Relaxed surfaces of YMg5 (P21/m)

Miller indices refer to the conventional cell with roughly a = 6.6 Å, b = 5.1 Å, c = 8.7 Å, beta = 101.0°. A slab's termination, or an adsorbate's site, needn't be the most stable one. Unless it was free, the lattice is the bulk crystal's, which may come from another functional.

A (001) slab (20 Mg and 4 Y atoms), relaxed in r2SCAN with the first 8 atoms held:
24
Lattice="5.1454 0 0 0 6.5869 0 0 0 30.8357" pbc="T T F"
Y 3.859 4.71 13.256
Mg 3.859 1.431 13.595
Mg 1.286 6.451 14.381
Mg 1.286 3.14 14.568
Mg 3.859 3.047 16.268
Mg 3.859 6.288 16.285
Mg 1.286 1.397 17.217
Mg 1.286 4.744 17.2
Mg 3.859 5.126 7.706
Mg 3.859 1.759 7.788
Mg 1.286 3.428 8.505
Mg 1.286 0.201 8.578
Mg 3.859 3.4 10.322
Mg 3.859 0.121 10.498
Mg 1.286 5.111 11.24
Y 1.286 1.838 11.605
Mg 3.859 1.291 18.9
Mg 3.859 4.616 19.11
Mg 1.286 3.033 19.838
Y 1.286 6.35 20.354
Y 3.859 2.568 21.806
Mg 3.859 5.899 22.286
Mg 1.286 4.292 22.904
Mg 1.286 1.071 23.204

A (001) slab (40 Mg and 8 Y atoms), relaxed in r2SCAN with the first 24 atoms held:
48
Lattice="5.1454 0 0 0 13.1738 0 0 0 32.5363" pbc="T T F"
Y 3.859 4.71 13.256
Y 3.859 11.297 13.256
Mg 3.859 1.431 13.595
Mg 3.859 8.018 13.595
Mg 1.286 6.451 14.381
Mg 1.286 13.037 14.381
Mg 1.286 3.14 14.568
Mg 1.286 9.727 14.568
Mg 3.859 3.047 16.268
Mg 3.859 6.288 16.285
Mg 3.859 9.634 16.268
Mg 3.859 12.875 16.285
Mg 1.286 1.397 17.217
Mg 1.286 4.744 17.2
Mg 1.286 7.984 17.217
Mg 1.286 11.331 17.2
Mg 3.859 1.304 18.918
Mg 3.859 7.891 18.918
Mg 3.859 4.581 19.105
Mg 3.859 11.168 19.105
Mg 1.286 3.013 19.891
Mg 1.286 9.6 19.891
Y 1.286 6.321 20.229
Y 1.286 12.908 20.229
Mg 3.859 11.696 7.706
Mg 3.859 8.406 7.799
Mg 3.859 1.668 7.856
Mg 1.286 3.377 8.545
Mg 1.286 10.025 8.487
Mg 1.286 0.147 8.566
Mg 1.286 6.853 8.654
Mg 3.859 3.505 10.249
Mg 3.859 10.004 10.332
Mg 3.859 0.11 10.535
Mg 3.859 6.699 10.471
Mg 1.286 5.135 11.244
Mg 1.286 11.705 11.277
Y 1.286 1.875 11.583
Y 1.286 8.426 11.617
Y 3.859 2.585 21.721
Y 3.859 9.187 21.826
Mg 3.859 5.861 22.309
Mg 3.859 12.557 22.298
Mg 1.286 4.277 22.945
Mg 1.286 10.92 22.866
Mg 1.286 7.649 23.115
Mg 1.286 1.164 23.21
Mg 3.859 2.974 24.612

A (21-2) slab (50 Mg and 10 Y atoms), relaxed in r2SCAN:
60
Lattice="9.6967 0 0 -3.0191 11.8394 0 0 0 26.1419" pbc="T T F"
Mg 0.497 7.624 7.572
Mg 4.807 1.56 7.805
Mg 1.607 1.647 7.852
Y 6.975 7.325 7.88
Mg 3.514 7.427 7.925
Mg 7.987 1.437 7.952
Mg -1.322 10.351 8.001
Y -0.149 4.484 8.107
Mg 3.248 4.335 8.151
Mg 5.077 10.078 8.241
Mg 1.929 10.269 8.204
Mg 6.36 4.133 8.286
Mg 3.289 0.208 10.17
Mg 4.93 6.022 10.329
Mg 1.703 6.077 10.321
Y 0.087 0.083 10.356
Mg 6.41 0.121 10.367
Y -0.095 8.792 10.548
Mg 1.625 3.013 10.566
Mg 8.024 5.919 10.572
Mg 4.792 2.889 10.717
Mg 3.294 8.798 10.733
Mg 8.018 2.853 10.768
Mg 6.392 8.66 10.856
Mg 3.314 4.72 12.758
Mg 1.65 10.548 12.808
Mg 6.39 4.59 12.942
Mg 4.908 10.523 12.853
Y 0.114 4.561 12.983
Mg -1.637 10.424 13.013
Mg 1.637 7.465 13.129
Y 2.906 1.489 13.159
Mg 6.326 1.46 13.2
Mg -1.65 7.341 13.334
Mg 4.789 7.367 13.289
Mg -0.295 1.33 13.384
Mg 3.305 9.229 15.286
Mg 4.698 3.197 15.374
Mg 7.923 3.161 15.424
Mg 6.403 9.091 15.409
Mg 4.691 0.131 15.57
Mg 1.394 3.037 15.576
Y 0.095 9.097 15.593
Mg 7.786 0.028 15.813
Mg 6.306 5.929 15.775
Y 2.932 5.967 15.785
Mg -1.703 11.813 15.821
Mg -0.27 5.842 15.971
Mg 6.356 1.917 17.856
Mg -1.929 7.62 17.938
Mg 4.62 7.811 17.901
Y 3.168 1.566 18.035
Mg -0.229 1.715 17.991
Mg 1.322 7.538 18.141
Mg 4.729 4.613 18.19
Mg 6.183 10.463 18.217
Mg 1.412 4.403 18.29
Mg 7.908 4.49 18.337
Y 2.722 10.565 18.261
Mg -0.497 10.266 18.57

A (013) slab (50 Mg and 10 Y atoms), relaxed in r2SCAN:
60
Lattice="6.5869 0 0 -2.1424 17.679 0 0 0 26.1062" pbc="T T F"
Mg 5.252 2.798 7.615
Y 1.983 3.08 7.926
Mg -0.365 8.85 7.913
Mg 1.382 14.594 7.887
Mg 4.668 14.673 7.924
Mg 3.432 0.031 7.992
Mg 3.077 8.834 7.951
Y 4.636 5.911 8.095
Mg 0.196 0.218 8.222
Mg 3.008 11.957 8.257
Mg -0.34 11.998 8.39
Mg 1.354 6.301 8.453
Mg 3.014 16.025 10.162
Mg -0.137 4.348 10.346
Mg 1.346 10.136 10.28
Mg 4.651 10.198 10.363
Y -0.269 16.165 10.377
Y 4.683 1.568 10.547
Mg 3.112 4.442 10.555
Mg 1.3 13.27 10.643
Mg -0.355 7.497 10.785
Mg 3.047 7.488 10.762
Mg 4.55 13.369 10.772
Mg 1.422 1.728 10.903
Mg 2.968 11.473 12.706
Mg 1.38 5.704 12.842
Mg 4.322 17.536 12.819
Mg 4.742 5.689 12.859
Y -0.296 11.63 12.945
Mg 1.003 17.604 12.989
Mg 1.299 8.769 13.117
Mg -0.297 3.005 13.247
Y 2.599 14.742 13.161
Mg 3.065 2.99 13.264
Mg 4.567 8.837 13.288
Mg -0.666 14.9 13.4
Mg 3.022 6.966 15.204
Mg 1.398 1.206 15.344
Mg 4.8 1.197 15.321
Mg 4.339 13.004 15.335
Mg 1.002 13.103 15.463
Mg 1.333 4.252 15.551
Y -0.239 7.125 15.559
Y 2.571 10.208 15.729
Mg 4.238 16.175 15.743
Mg 4.582 4.345 15.76
Mg 0.956 16.237 15.826
Mg -0.711 10.348 15.944
Mg 3.091 2.393 17.653
Mg 2.642 14.375 17.716
Mg -0.706 14.415 17.849
Mg 4.249 8.475 17.884
Y -0.192 2.783 18.012
Mg 1.013 8.663 18.114
Y 2.461 5.613 18.18
Mg 4.221 11.7 18.182
Mg 0.92 11.779 18.219
Mg -0.775 17.539 18.155
Mg 2.667 17.523 18.193
Mg 5.779 5.896 18.491
